Relaxed structures from a DFT study of these cases:
- the reaction HfCp(NMe2)3 → Hf(C5H5)(NMe2)2* + NMe2* (HfCp(NMe2)3 = (cyclopentadienyl)tris(dimethylamido)hafnium) on amorphous Ta2O5 with 4.7 OH per nm²
- the reaction O-H* + HfCp(NMe2)3 → O-Hf(C5H5)(NMe2)2* + HNMe2 (HfCp(NMe2)3 = (cyclopentadienyl)tris(dimethylamido)hafnium) on amorphous Ta2O5 with 4.7 OH per nm²
- (cyclopentadienyl)tris(dimethylamido)hafnium adsorbed on amorphous Ta2O5 with 4.7 OH per nm²

They can include metastable forms and reference structures, such as a clean host or a free molecule. Learned potentials proposed many of the starting structures, and made any amorphous part.

A slab (C11H35HfN3O66Ta24), relaxed in r2SCAN+rVV10 with the first 49 atoms held:
140
Lattice="11.1278 0 0 -0.443 11.4116 0 0 0 35" pbc="T T F"
H 3.724 9.519 6
H 2.882 7.387 6.176
O 2.842 9.295 6.318
O 2.924 6.495 6.567
H 0.595 9.244 6.573
H 1.854 0.684 7.546
O 0.745 9.534 7.479
H 6.773 5.905 7.679
O 9.882 7.999 7.74
O 7.698 6.181 7.752
O 4.599 10.292 7.785
O 2.536 0.328 8.125
O 4.84 5.154 8.054
Ta 2.679 9.712 8.248
Ta 3.183 6.081 8.387
O 7.596 0.341 8.471
O 9.711 10.951 8.577
H 5.228 4.592 8.747
O 1.61 5.16 8.701
O 10.525 2.332 8.774
O 10.202 5.142 8.752
Ta 9.133 6.652 8.841
O 3.209 7.957 8.753
Ta 5.841 0.005 9.033
O 1.934 2.64 8.963
Ta 10.502 9.309 9.037
O 4.866 1.625 9.154
Ta 9.224 1.087 9.33
Ta 0.372 3.85 9.551
O 7.918 2.576 9.663
O 1.227 9.526 9.707
Ta 3.028 1.444 9.814
O 8.508 8.423 9.819
O 3.427 10.754 9.916
O -0.254 7.551 10.128
O 3.652 5.792 10.381
O 8.093 5.994 10.474
O 5.946 4.169 10.618
O 5.814 10.594 10.649
Ta 7.89 4.029 10.814
O 9.86 3.814 10.904
O 9.649 0.663 11.041
O 5.704 8.032 10.97
O 10.435 9.963 11.014
O 1.763 1.004 11.234
O 3.557 2.826 11.165
O 1.224 3.877 11.188
Ta 7.494 7.897 11.373
O 2.809 8.551 11.393
Ta 4.327 4.602 11.547
Ta 0.815 8.423 11.543
Ta 4.374 9.523 11.605
Ta -0.195 11.404 12.209
O 1.227 6.738 12.381
O 7.723 9.411 12.462
O 3.774 11.233 12.504
O -0.053 2.025 12.566
O 7.978 3.498 12.573
Ta 1.922 2.735 12.72
O 10.235 8.094 12.739
O 1.006 9.984 12.713
O 2.909 4.623 12.949
O 5.381 5.45 12.921
Ta 9.995 3.563 13.009
O 9.926 5.416 13.013
O 7.691 6.834 13.008
O 4.821 9.025 13.34
O 3.546 2.338 13.716
O 9.735 11.098 13.703
O 1.642 0.879 13.759
O 0.765 3.929 13.828
Ta 1.742 5.853 14.01
Ta 3.5 0.417 14.075
Ta 9.657 7.003 14.088
O 2.964 7.283 14.241
Ta 8.224 10.155 14.154
O 6.754 11.338 14.225
Ta 6.488 5.948 14.346
O 9.343 3.133 14.729
O 0.153 6.592 14.955
O 8.669 8.486 14.971
O 2.923 10.14 15.048
Ta 3.997 8.582 15.141
O 8.335 5.727 15.169
O 5.633 7.258 15.243
O 4.881 0.861 15.428
O 6.343 4.347 15.394
O 2.435 5.159 15.736
H 3.04 4.412 15.782
Ta 6.584 0.414 16.028
Ta 8.109 3.866 16.027
O 5.459 9.744 16.093
O 8.032 10.778 16.163
O 7.449 2.074 16.28
H 10.649 4.61 16.429
H 6.138 9.151 16.438
H 3.094 6.934 16.835
O 3.417 7.848 16.811
H 10.074 1.415 16.909
H 8.456 10.382 16.928
O 9.855 4.436 16.951
H 0.775 6.471 17.623
H 6.576 6.008 17.757
H 8.332 6.254 17.806
O 6.352 0.185 17.939
H 5.648 3.762 17.896
C 10.259 1.533 17.968
H 1.283 2.07 18.026
N 7.718 4.228 18.102
C 7.507 5.694 18.248
H 2.536 4.866 18.281
H 5.45 10.834 18.3
C 0.365 1.872 18.558
C 6.484 3.571 18.581
C 0.347 6.269 18.615
H 10.406 6.508 18.568
H 6.617 2.496 18.659
H 8.258 1.139 18.873
C 9.297 1.402 19.005
Hf 9.962 3.825 19.041
N 0.567 4.889 19.029
C 1.983 4.66 19.208
H 7.443 5.95 19.31
H 0.796 6.976 19.326
H 2.186 3.633 19.506
H 6.207 3.971 19.559
C 0.174 1.951 19.961
H 2.393 5.321 19.986
C 9.95 1.645 20.236
H 0.922 2.202 20.697
N 9.254 4.676 20.782
H 7.662 3.305 20.973
H 10.799 6.06 21.115
H 9.494 1.628 21.214
C 8.096 4.166 21.484
H 7.301 4.923 21.59
C 9.874 5.719 21.575
H 9.206 6.587 21.697
H 8.359 3.844 22.504
H 10.112 5.361 22.589

A slab (C11H35HfN3O66Ta24), relaxed in r2SCAN+rVV10 with the first 49 atoms held:
140
Lattice="11.1278 0 0 -0.443 11.4116 0 0 0 35" pbc="T T F"
H 3.724 9.519 6
H 2.882 7.387 6.176
O 2.842 9.295 6.318
O 2.924 6.495 6.567
H 0.595 9.244 6.573
H 1.854 0.684 7.546
O 0.745 9.534 7.479
H 6.773 5.905 7.679
O 9.882 7.999 7.74
O 7.698 6.181 7.752
O 4.599 10.292 7.785
O 2.536 0.328 8.125
O 4.84 5.154 8.054
Ta 2.679 9.712 8.248
Ta 3.183 6.081 8.387
O 7.596 0.341 8.471
O 9.711 10.951 8.577
H 5.228 4.592 8.747
O 1.61 5.16 8.701
O 10.525 2.332 8.774
O 10.202 5.142 8.752
Ta 9.133 6.652 8.841
O 3.209 7.957 8.753
Ta 5.841 0.005 9.033
O 1.934 2.64 8.963
Ta 10.502 9.309 9.037
O 4.866 1.625 9.154
Ta 9.224 1.087 9.33
Ta 0.372 3.85 9.551
O 7.918 2.576 9.663
O 1.227 9.526 9.707
Ta 3.028 1.444 9.814
O 8.508 8.423 9.819
O 3.427 10.754 9.916
O -0.254 7.551 10.128
O 3.652 5.792 10.381
O 8.093 5.994 10.474
O 5.946 4.169 10.618
O 5.814 10.594 10.649
Ta 7.89 4.029 10.814
O 9.86 3.814 10.904
O 9.649 0.663 11.041
O 5.704 8.032 10.97
O 10.435 9.963 11.014
O 1.763 1.004 11.234
O 3.557 2.826 11.165
O 1.224 3.877 11.188
Ta 7.494 7.897 11.373
O 2.809 8.551 11.393
Ta 4.327 4.603 11.548
Ta 0.817 8.425 11.543
Ta 4.374 9.523 11.606
Ta -0.197 11.405 12.209
O 1.228 6.742 12.389
O 7.724 9.411 12.458
O 3.77 11.23 12.505
O -0.054 2.026 12.563
O 7.981 3.499 12.575
Ta 1.924 2.733 12.72
O 10.236 8.098 12.739
O 1.006 9.985 12.713
O 5.38 5.453 12.921
Ta 10 3.566 13.004
O 2.91 4.62 12.953
O 9.927 5.419 13.009
O 7.693 6.835 13.008
O 4.824 9.024 13.339
O 3.547 2.33 13.712
O 9.731 11.101 13.701
O 1.636 0.879 13.76
O 0.764 3.929 13.825
Ta 1.742 5.849 14.016
Ta 3.491 0.409 14.076
Ta 9.659 7.006 14.085
O 2.984 7.264 14.232
Ta 8.221 10.155 14.151
O 6.743 11.327 14.22
Ta 6.487 5.953 14.345
O 9.352 3.14 14.734
O 0.153 6.593 14.955
O 8.668 8.486 14.968
O 2.912 10.127 15.038
Ta 3.995 8.577 15.139
O 8.335 5.728 15.169
O 5.639 7.262 15.248
O 4.866 0.847 15.435
O 6.338 4.359 15.4
H 3.096 4.481 15.804
O 2.412 5.156 15.751
Ta 6.576 0.411 16.022
Ta 8.11 3.872 16.015
O 5.447 9.741 16.1
O 7.424 2.081 16.24
O 8.027 10.779 16.154
H 6.13 9.15 16.44
H 10.635 4.615 16.474
H 9.831 1.454 16.787
H 3.05 6.936 16.816
O 3.401 7.841 16.802
H 8.462 10.399 16.922
O 9.833 4.461 16.99
H 1.065 2.523 17.429
H -0.203 6.483 17.659
C 10.21 1.58 17.789
H 6.572 5.962 17.793
O 6.39 0.18 17.939
H 8.33 6.205 17.917
C 0.341 2.124 18.126
H 5.634 3.675 18.064
N 7.701 4.169 18.094
H 1.444 6.177 18.22
C 7.487 5.627 18.3
H 5.474 10.837 18.297
C 0.414 6.371 18.549
H 6.7 2.387 18.648
C 6.536 3.462 18.65
C 9.547 1.223 18.989
H 8.555 0.794 19.056
Hf 9.768 3.765 19.079
H 0.422 7.335 19.079
N -0.08 5.318 19.416
H 7.374 5.83 19.368
C 0.467 2.099 19.531
H 6.372 3.795 19.678
C 10.408 1.545 20.067
H 1.313 2.456 20.099
H 1.766 5.095 20.437
C 0.702 5.29 20.641
N 8.81 4.014 20.906
H 10.203 1.397 21.116
H 8 2.074 21.138
H 9.242 6.069 21.051
H 0.646 6.255 21.167
H 0.336 4.522 21.326
C 8.713 5.288 21.597
C 8.084 3.02 21.673
H 7.665 5.603 21.723
H 7.059 3.355 21.897
H 8.566 2.824 22.644
H 9.143 5.226 22.61

A slab (C11H35HfN3O66Ta24), relaxed in r2SCAN+rVV10 with the first 49 atoms held:
140
Lattice="11.1278 0 0 -0.443 11.4116 0 0 0 35" pbc="T T F"
H 3.724 9.519 6
H 2.882 7.387 6.176
O 2.842 9.295 6.318
O 2.924 6.495 6.567
H 0.595 9.244 6.573
H 1.854 0.684 7.546
O 0.745 9.534 7.479
H 6.773 5.905 7.679
O 9.882 7.999 7.74
O 7.698 6.181 7.752
O 4.599 10.292 7.785
O 2.536 0.328 8.125
O 4.84 5.154 8.054
Ta 2.679 9.712 8.248
Ta 3.183 6.081 8.387
O 7.596 0.341 8.471
O 9.711 10.951 8.577
H 5.228 4.592 8.747
O 1.61 5.16 8.701
O 10.525 2.332 8.774
O 10.202 5.142 8.752
Ta 9.133 6.652 8.841
O 3.209 7.957 8.753
Ta 5.841 0.005 9.033
O 1.934 2.64 8.963
Ta 10.502 9.309 9.037
O 4.866 1.625 9.154
Ta 9.224 1.087 9.33
Ta 0.372 3.85 9.551
O 7.918 2.576 9.663
O 1.227 9.526 9.707
Ta 3.028 1.444 9.814
O 8.508 8.423 9.819
O 3.427 10.754 9.916
O -0.254 7.551 10.128
O 3.652 5.792 10.381
O 8.093 5.994 10.474
O 5.946 4.169 10.618
O 5.814 10.594 10.649
Ta 7.89 4.029 10.814
O 9.86 3.814 10.904
O 9.649 0.663 11.041
O 5.704 8.032 10.97
O 10.435 9.963 11.014
O 1.763 1.004 11.234
O 3.557 2.826 11.165
O 1.224 3.877 11.188
Ta 7.494 7.897 11.373
O 2.809 8.551 11.393
Ta 4.33 4.613 11.554
Ta 0.794 8.43 11.557
Ta 4.367 9.525 11.567
Ta -0.228 11.409 12.231
O 1.243 6.77 12.425
O -0.037 2.032 12.543
O 7.717 9.387 12.481
O 3.783 11.17 12.508
O 8.003 3.53 12.592
Ta 1.951 2.716 12.714
O 10.222 8.081 12.74
O 0.989 9.992 12.717
O 5.381 5.52 12.871
Ta 10.047 3.586 12.983
O 2.924 4.592 12.963
O 9.991 5.423 12.987
O 7.709 6.808 12.989
O 4.884 8.993 13.324
O 3.577 2.257 13.641
O 9.676 11.114 13.699
O 1.606 0.875 13.783
O 0.801 3.91 13.861
Ta 1.759 5.846 14.022
Ta 3.457 0.358 14.07
Ta 9.648 6.986 14.101
Ta 8.182 10.135 14.194
Ta 6.516 5.914 14.32
O 3.081 7.132 14.273
O 6.658 11.205 14.271
O 9.396 3.082 14.718
O 0.153 6.644 14.938
O 2.844 9.986 14.883
O 8.666 8.452 14.985
Ta 4.107 8.593 15.034
O 8.331 5.609 15.139
O 6.242 4.239 15.228
O 5.701 7.219 15.261
O 4.746 0.751 15.47
Ta 7.942 3.592 15.806
O 2.356 5.306 15.876
Ta 6.391 0.113 16.139
O 7.308 1.898 16.159
O 5.219 9.7 16.182
O 7.951 10.661 16.222
H 1.853 4.624 16.33
H 0.737 9.85 16.299
H 3.038 6.777 16.6
H 2.381 0.255 16.687
O 3.429 7.669 16.787
H 8.251 10.046 16.896
H 5.644 8.012 17.256
H 0.735 8.438 17.338
C 0.827 9.523 17.343
O 8.462 4.071 17.574
H 5.09 5.84 17.7
C 2.194 11.401 17.723
H 6.852 6.004 17.773
H 7.801 8.095 17.796
H 3.638 0.368 17.919
H -0.028 9.943 17.899
N 2.097 9.969 17.905
O 6.251 0.185 18.034
C 5.912 6.298 18.247
N 5.764 7.767 18.237
H 8.394 3.423 18.281
H 1.917 0.534 18.356
H 0.989 6.555 18.35
C 7.072 8.369 18.569
H 6.98 9.452 18.631
Hf 3.4 8.599 18.704
H 5.326 10.986 18.667
H 3.293 5.359 18.931
C 1.651 6.832 19.157
H 5.92 5.93 19.275
C 2.874 6.198 19.464
H 7.438 7.987 19.521
N 4.421 10.049 19.894
H 3.235 -0.001 19.967
C 1.467 7.895 20.074
H 0.632 8.578 20.096
C 3.694 11.159 20.513
H 4.765 0.648 20.572
C 3.444 6.857 20.574
H 5.867 8.671 20.595
C 5.444 9.637 20.849
H 6.265 10.366 20.914
H 4.389 6.621 21.04
C 2.579 7.909 20.951
H 3.4 10.906 21.543
H 2.737 8.603 21.762
H 5.016 9.547 21.858

A slab (C11H35HfN3O66Ta24), relaxed in r2SCAN+rVV10 with the first 49 atoms held:
140
Lattice="11.1278 0 0 -0.443 11.4116 0 0 0 35" pbc="T T F"
H 3.724 9.519 6
H 2.882 7.387 6.176
O 2.842 9.295 6.318
O 2.924 6.495 6.567
H 0.595 9.244 6.573
H 1.854 0.684 7.546
O 0.745 9.534 7.479
H 6.773 5.905 7.679
O 9.882 7.999 7.74
O 7.698 6.181 7.752
O 4.599 10.292 7.785
O 2.536 0.328 8.125
O 4.84 5.154 8.054
Ta 2.679 9.712 8.248
Ta 3.183 6.081 8.387
O 7.596 0.341 8.471
O 9.711 10.951 8.577
H 5.228 4.592 8.747
O 1.61 5.16 8.701
O 10.525 2.332 8.774
O 10.202 5.142 8.752
Ta 9.133 6.652 8.841
O 3.209 7.957 8.753
Ta 5.841 0.005 9.033
O 1.934 2.64 8.963
Ta 10.502 9.309 9.037
O 4.866 1.625 9.154
Ta 9.224 1.087 9.33
Ta 0.372 3.85 9.551
O 7.918 2.576 9.663
O 1.227 9.526 9.707
Ta 3.028 1.444 9.814
O 8.508 8.423 9.819
O 3.427 10.754 9.916
O -0.254 7.551 10.128
O 3.652 5.792 10.381
O 8.093 5.994 10.474
O 5.946 4.169 10.618
O 5.814 10.594 10.649
Ta 7.89 4.029 10.814
O 9.86 3.814 10.904
O 9.649 0.663 11.041
O 5.704 8.032 10.97
O 10.435 9.963 11.014
O 1.763 1.004 11.234
O 3.557 2.826 11.165
O 1.224 3.877 11.188
Ta 7.494 7.897 11.373
O 2.809 8.551 11.393
Ta 0.821 8.423 11.542
Ta 4.322 4.61 11.552
Ta 4.386 9.512 11.598
Ta -0.207 11.396 12.221
O 1.241 6.744 12.398
O 7.724 9.367 12.471
O 3.811 11.223 12.487
O -0.037 2.019 12.573
O 8.006 3.503 12.584
Ta 1.953 2.717 12.717
O 10.253 8.091 12.739
O 0.993 9.979 12.729
O 5.365 5.509 12.9
Ta 10.038 3.584 12.965
O 2.912 4.61 12.954
O 9.966 5.426 12.983
O 7.704 6.798 12.998
O 4.821 8.991 13.335
O 3.592 2.328 13.687
O 9.704 11.132 13.702
O 1.674 0.886 13.783
O 0.777 3.916 13.825
Ta 1.707 5.832 14.026
Ta 3.563 0.417 14.065
Ta 9.639 7.008 14.069
O 6.613 11.247 14.102
O 2.999 7.215 14.23
Ta 8.183 10.193 14.211
Ta 6.478 5.97 14.328
O 9.388 3.201 14.745
O 8.646 8.453 14.936
O 0.144 6.619 14.954
O 2.911 10.102 14.985
Ta 3.987 8.552 15.108
O 8.32 5.688 15.162
O 6.259 4.322 15.3
O 5.614 7.235 15.28
O 4.897 0.773 15.429
H -0.061 9.316 15.474
H 3.262 4.714 15.803
O 2.405 5.151 15.762
H 0.414 10.981 15.81
Ta 8.01 3.801 15.877
Ta 6.664 0.291 15.997
O 5.425 9.677 16.141
O 7.997 10.758 16.08
H 10.08 1.259 16.185
O 7.382 2.038 16.181
C 0.301 9.989 16.252
H 6.111 9.075 16.457
H 1.265 9.618 16.59
H 1.022 2.862 16.766
H 2.9 7.001 16.779
O 3.269 7.9 16.791
H 9.562 10.316 17.021
C 10.312 1.669 17.156
H 9.951 7.998 17.246
H 3.988 1.645 17.412
N 10.487 10.043 17.399
C 0.277 2.505 17.465
O 8.457 4.298 17.641
H 3.203 10.549 17.655
O 6.419 0.17 17.936
C 10.325 8.699 17.996
C 9.557 1.457 18.344
H 2.925 2.723 18.339
H 8.905 3.708 18.262
H 5.595 10.789 18.318
H 8.644 0.879 18.417
C 3.441 1.764 18.352
H 0.161 8.342 18.359
N 2.493 0.686 18.55
C 2.691 10.789 18.592
Hf 0.547 0.315 18.728
H 9.622 8.746 18.826
H 1.952 9.984 18.758
C 0.228 2.791 18.851
H 4.185 1.776 19.159
C 10.202 2.161 19.394
H 0.932 3.397 19.4
H 3.407 10.717 19.423
H 8.915 10.758 20.299
H 9.887 2.192 20.426
N -0.121 10.885 20.559
C 9.68 10.578 21.061
H 1.874 10.932 21.213
H 9.603 9.523 21.359
C 0.883 10.662 21.579
H 0.907 9.609 21.892
H 9.426 11.188 21.94
H 0.68 11.264 22.477

A slab (C11H35HfN3O66Ta24), relaxed in r2SCAN+rVV10 with the first 49 atoms held:
140
Lattice="11.1278 0 0 -0.443 11.4116 0 0 0 35" pbc="T T F"
H 3.724 9.519 6
H 2.882 7.387 6.176
O 2.842 9.295 6.318
O 2.924 6.495 6.567
H 0.595 9.244 6.573
H 1.854 0.684 7.546
O 0.745 9.534 7.479
H 6.773 5.905 7.679
O 9.882 7.999 7.74
O 7.698 6.181 7.752
O 4.599 10.292 7.785
O 2.536 0.328 8.125
O 4.84 5.154 8.054
Ta 2.679 9.712 8.248
Ta 3.183 6.081 8.387
O 7.596 0.341 8.471
O 9.711 10.951 8.577
H 5.228 4.592 8.747
O 1.61 5.16 8.701
O 10.525 2.332 8.774
O 10.202 5.142 8.752
Ta 9.133 6.652 8.841
O 3.209 7.957 8.753
Ta 5.841 0.005 9.033
O 1.934 2.64 8.963
Ta 10.502 9.309 9.037
O 4.866 1.625 9.154
Ta 9.224 1.087 9.33
Ta 0.372 3.85 9.551
O 7.918 2.576 9.663
O 1.227 9.526 9.707
Ta 3.028 1.444 9.814
O 8.508 8.423 9.819
O 3.427 10.754 9.916
O -0.254 7.551 10.128
O 3.652 5.792 10.381
O 8.093 5.994 10.474
O 5.946 4.169 10.618
O 5.814 10.594 10.649
Ta 7.89 4.029 10.814
O 9.86 3.814 10.904
O 9.649 0.663 11.041
O 5.704 8.032 10.97
O 10.435 9.963 11.014
O 1.763 1.004 11.234
O 3.557 2.826 11.165
O 1.224 3.877 11.188
Ta 7.494 7.897 11.373
O 2.809 8.551 11.393
Ta 4.327 4.608 11.549
Ta 0.812 8.413 11.552
Ta 4.374 9.522 11.604
Ta -0.194 11.402 12.209
O 1.223 6.74 12.401
O 7.725 9.411 12.458
O 3.773 11.223 12.509
O -0.049 2.03 12.576
O 7.994 3.503 12.577
Ta 1.94 2.729 12.72
O 10.225 8.103 12.747
O 1.003 9.983 12.716
O 2.912 4.61 12.939
O 5.374 5.502 12.896
Ta 10.02 3.591 12.988
O 9.945 5.436 12.996
O 7.695 6.836 13.006
O 4.838 9.018 13.335
O 3.572 2.321 13.699
O 9.736 11.108 13.705
O 1.646 0.882 13.768
O 0.78 3.926 13.842
Ta 1.763 5.84 14.032
Ta 3.503 0.412 14.081
Ta 9.666 7.006 14.103
O 3.015 7.239 14.212
Ta 8.232 10.148 14.151
O 6.751 11.308 14.238
Ta 6.49 5.962 14.324
O 9.342 3.225 14.741
O 0.164 6.627 14.945
O 8.668 8.483 14.978
O 2.924 10.106 15.01
Ta 4.006 8.561 15.126
O 8.328 5.709 15.168
O 6.291 4.295 15.284
O 5.641 7.243 15.26
O 4.878 0.798 15.451
O 2.457 5.208 15.74
Ta 8.001 3.825 15.946
Ta 6.581 0.353 16.056
O 5.457 9.696 16.114
H 10.967 2.503 16.168
O 8.056 10.76 16.168
O 7.398 2.039 16.25
H 2.595 4.399 16.251
H 0.969 10.474 16.29
H 0.181 0.315 16.436
H 6.115 9.086 16.469
H 3.012 6.944 16.785
O 3.353 7.853 16.78
H 8.432 10.264 16.899
C 0.416 11.091 17.005
H 4.897 3.283 17.071
H 0.616 4.875 17.126
C 10.834 2.842 17.183
H -0.187 10.396 17.617
H 2.993 10.599 17.574
C 0.14 4.089 17.695
O 8.148 4.403 17.719
N 1.76 0.459 17.841
H 4.302 1.787 17.784
H 4.024 5.399 17.874
O 6.413 0.127 17.963
C 4.456 2.849 17.978
H 9.832 1.112 18.176
C 10.262 2.099 18.252
N 3.198 3.504 18.317
H 8.854 4.252 18.364
H 5.535 10.787 18.371
C 2.357 10.994 18.376
Hf 1.601 2.297 18.739
C 3.435 4.895 18.652
H 5.191 2.939 18.79
H 2.498 5.442 18.778
H 1.919 10.129 18.895
H 3.433 0.115 19.091
C -0.14 4.108 19.082
C 10.358 2.878 19.424
H 4.007 4.988 19.588
H 0.087 4.912 19.768
H 10.029 2.589 20.411
H 0.619 0.247 20.609
N 2.018 1.816 20.676
H 3.48 3.258 21.085
C 1.27 0.761 21.324
C 2.91 2.481 21.597
H 1.939 0.002 21.757
H 3.627 1.774 22.04
H 0.637 1.14 22.143
H 2.367 2.951 22.433

A slab (C11H35HfN3O66Ta24), relaxed in r2SCAN+rVV10 with the first 49 atoms held:
140
Lattice="11.1278 0 0 -0.443 11.4116 0 0 0 35" pbc="T T F"
H 3.724 9.519 6
H 2.882 7.387 6.176
O 2.842 9.295 6.318
O 2.924 6.495 6.567
H 0.595 9.244 6.573
H 1.854 0.684 7.546
O 0.745 9.534 7.479
H 6.773 5.905 7.679
O 9.882 7.999 7.74
O 7.698 6.181 7.752
O 4.599 10.292 7.785
O 2.536 0.328 8.125
O 4.84 5.154 8.054
Ta 2.679 9.712 8.248
Ta 3.183 6.081 8.387
O 7.596 0.341 8.471
O 9.711 10.951 8.577
H 5.228 4.592 8.747
O 1.61 5.16 8.701
O 10.525 2.332 8.774
O 10.202 5.142 8.752
Ta 9.133 6.652 8.841
O 3.209 7.957 8.753
Ta 5.841 0.005 9.033
O 1.934 2.64 8.963
Ta 10.502 9.309 9.037
O 4.866 1.625 9.154
Ta 9.224 1.087 9.33
Ta 0.372 3.85 9.551
O 7.918 2.576 9.663
O 1.227 9.526 9.707
Ta 3.028 1.444 9.814
O 8.508 8.423 9.819
O 3.427 10.754 9.916
O -0.254 7.551 10.128
O 3.652 5.792 10.381
O 8.093 5.994 10.474
O 5.946 4.169 10.618
O 5.814 10.594 10.649
Ta 7.89 4.029 10.814
O 9.86 3.814 10.904
O 9.649 0.663 11.041
O 5.704 8.032 10.97
O 10.435 9.963 11.014
O 1.763 1.004 11.234
O 3.557 2.826 11.165
O 1.224 3.877 11.188
Ta 7.494 7.897 11.373
O 2.809 8.551 11.393
Ta 4.328 4.602 11.548
Ta 0.809 8.429 11.543
Ta 4.375 9.517 11.607
Ta -0.198 11.407 12.209
O 1.219 6.758 12.405
O 7.711 9.414 12.461
O 3.775 11.22 12.509
O -0.046 2.031 12.569
O 7.984 3.495 12.574
Ta 1.931 2.735 12.72
O 10.208 8.097 12.713
O 0.999 9.984 12.719
O 2.904 4.62 12.94
O 5.374 5.45 12.925
Ta 9.997 3.566 13.01
O 9.935 5.414 13.007
O 7.678 6.829 13.003
O 4.812 9.004 13.343
O 3.561 2.322 13.69
O 9.729 11.105 13.699
O 1.643 0.879 13.768
O 0.782 3.923 13.858
Ta 1.749 5.846 14.014
Ta 3.499 0.41 14.076
Ta 9.646 7.011 14.074
Ta 8.218 10.16 14.149
O 6.741 11.337 14.222
O 3.001 7.223 14.275
Ta 6.481 5.945 14.351
O 9.347 3.135 14.733
O 0.13 6.612 14.94
O 8.665 8.495 14.966
O 2.927 10.121 15.041
O 8.333 5.731 15.158
Ta 4.011 8.574 15.155
O 5.653 7.264 15.26
O 4.87 0.854 15.438
O 6.353 4.349 15.405
O 2.388 5.225 15.79
Ta 6.583 0.423 16.025
Ta 8.118 3.876 16.026
H 2.214 4.341 16.124
O 5.46 9.741 16.098
O 8.03 10.786 16.155
O 7.45 2.077 16.268
H 10.601 4.823 16.395
H 6.152 9.153 16.425
H 10.145 1.465 16.774
H 3.087 6.932 16.839
O 3.412 7.847 16.821
O 9.859 4.51 16.929
H 8.459 10.395 16.921
H 0.827 6.559 17.635
C 10.344 1.558 17.833
H 6.574 5.947 17.819
H 8.325 6.231 17.831
O 6.37 0.183 17.938
H 1.367 2.112 17.879
H 5.698 3.677 17.938
N 7.76 4.187 18.114
C 7.524 5.647 18.284
H 5.475 10.826 18.294
C 0.454 1.896 18.415
H 2.643 5.039 18.357
C 6.547 3.504 18.611
C 0.387 6.307 18.609
H 10.443 6.531 18.556
H 6.703 2.432 18.687
H 8.363 1.11 18.758
C 9.402 1.381 18.881
Hf 10.037 3.816 18.98
N 0.625 4.914 18.968
C 2.036 4.711 19.213
H 2.26 3.663 19.407
H 7.479 5.888 19.35
H 0.814 6.99 19.356
H 6.277 3.898 19.593
C 0.286 1.928 19.823
C 10.07 1.596 20.109
H 2.373 5.293 20.084
H 1.043 2.163 20.555
N 9.362 4.604 20.763
H 7.787 3.212 20.943
H 9.629 1.542 21.092
H -0.228 5.992 21.108
C 8.227 4.057 21.475
H 7.43 4.803 21.631
C 9.994 5.62 21.579
H 9.321 6.474 21.757
H 8.521 3.698 22.475
H 10.266 5.223 22.57

A slab (C9H28HfN2O66Ta24), relaxed in r2SCAN+rVV10 with the first 49 atoms held:
130
Lattice="11.1278 0 0 -0.443 11.4116 0 0 0 35" pbc="T T F"
H 3.724 9.519 6
H 2.882 7.387 6.176
O 2.842 9.295 6.318
O 2.924 6.495 6.567
H 0.595 9.244 6.573
H 1.854 0.684 7.546
O 0.745 9.534 7.479
H 6.773 5.905 7.679
O 9.882 7.999 7.74
O 7.698 6.181 7.752
O 4.599 10.292 7.785
O 2.536 0.328 8.125
O 4.84 5.154 8.054
Ta 2.679 9.712 8.248
Ta 3.183 6.081 8.387
O 7.596 0.341 8.471
O 9.711 10.951 8.577
H 5.228 4.592 8.747
O 1.61 5.16 8.701
O 10.525 2.332 8.774
O 10.202 5.142 8.752
Ta 9.133 6.652 8.841
O 3.209 7.957 8.753
Ta 5.841 0.005 9.033
O 1.934 2.64 8.963
Ta 10.502 9.309 9.037
O 4.866 1.625 9.154
Ta 9.224 1.087 9.33
Ta 0.372 3.85 9.551
O 7.918 2.576 9.663
O 1.227 9.526 9.707
Ta 3.028 1.444 9.814
O 8.508 8.423 9.819
O 3.427 10.754 9.916
O -0.254 7.551 10.129
O 3.652 5.792 10.381
O 8.093 5.994 10.474
O 5.946 4.169 10.618
O 5.814 10.594 10.649
Ta 7.89 4.029 10.814
O 9.86 3.814 10.904
O 9.649 0.663 11.041
O 5.704 8.032 10.97
O 10.435 9.963 11.014
O 1.763 1.004 11.234
O 3.557 2.826 11.165
O 1.224 3.877 11.188
Ta 7.494 7.897 11.373
O 2.809 8.551 11.393
Ta 4.326 4.61 11.548
Ta 0.808 8.433 11.543
Ta 4.377 9.513 11.608
Ta -0.212 11.408 12.218
O 1.224 6.767 12.411
O 7.699 9.409 12.469
O 3.764 11.198 12.515
O -0.049 2.034 12.565
O 8.006 3.508 12.593
Ta 1.948 2.718 12.715
O 10.197 8.097 12.699
O 0.99 9.985 12.724
O 5.362 5.527 12.878
Ta 10.027 3.586 13.003
O 2.923 4.592 12.954
O 9.967 5.427 12.976
O 7.69 6.823 12.987
O 4.822 8.996 13.344
O 3.567 2.275 13.678
O 9.693 11.11 13.693
O 1.617 0.87 13.77
O 0.797 3.924 13.845
Ta 1.745 5.834 14.009
Ta 3.464 0.367 14.081
Ta 9.654 7.008 14.065
O 3.08 7.136 14.232
Ta 8.193 10.15 14.163
O 6.689 11.285 14.248
Ta 6.473 5.965 14.318
O 9.424 3.214 14.791
O 0.145 6.658 14.911
O 8.665 8.479 14.958
O 2.884 10.051 15.001
O 8.316 5.697 15.124
Ta 4 8.532 15.136
O 6.252 4.323 15.287
O 5.68 7.271 15.273
O 4.802 0.777 15.476
O 2.312 5.278 15.834
Ta 7.991 3.802 15.89
Ta 6.52 0.343 16.062
O 7.343 2.031 16.205
O 5.389 9.694 16.156
O 7.98 10.724 16.179
H 1.776 4.631 16.302
H 6.043 9.117 16.574
H 2.977 6.877 16.735
O 3.367 7.772 16.779
H 7.922 7.431 16.923
H 8.335 10.237 16.928
O 8.366 4.329 17.611
H 5.115 2.862 17.844
O 6.378 0.153 17.975
H 3.727 4.898 17.953
C 7.67 7.447 17.973
H 5.439 7.46 17.965
H 5.621 10.781 18.43
C 6.368 7.472 18.522
C 5.527 3.124 18.826
H 6.547 2.723 18.869
H 9.674 7.358 18.948
N 5.496 4.57 19.042
C 4.143 5.071 18.954
C 8.598 7.393 19.047
Hf 7.386 5.218 19.159
H 4.102 6.139 19.157
H 4.948 2.594 19.594
H 3.494 4.558 19.678
C 6.49 7.434 19.935
H 10.037 4.966 20.268
C 7.867 7.397 20.26
H 5.673 7.421 20.641
N 8.125 4.23 20.766
C 9.538 4.381 21.049
H 10.045 3.407 21.089
H 8.285 7.358 21.254
H 6.392 3.356 21.546
C 7.452 3.451 21.78
H 7.878 2.44 21.855
H 9.716 4.889 22.009
H 7.541 3.916 22.774
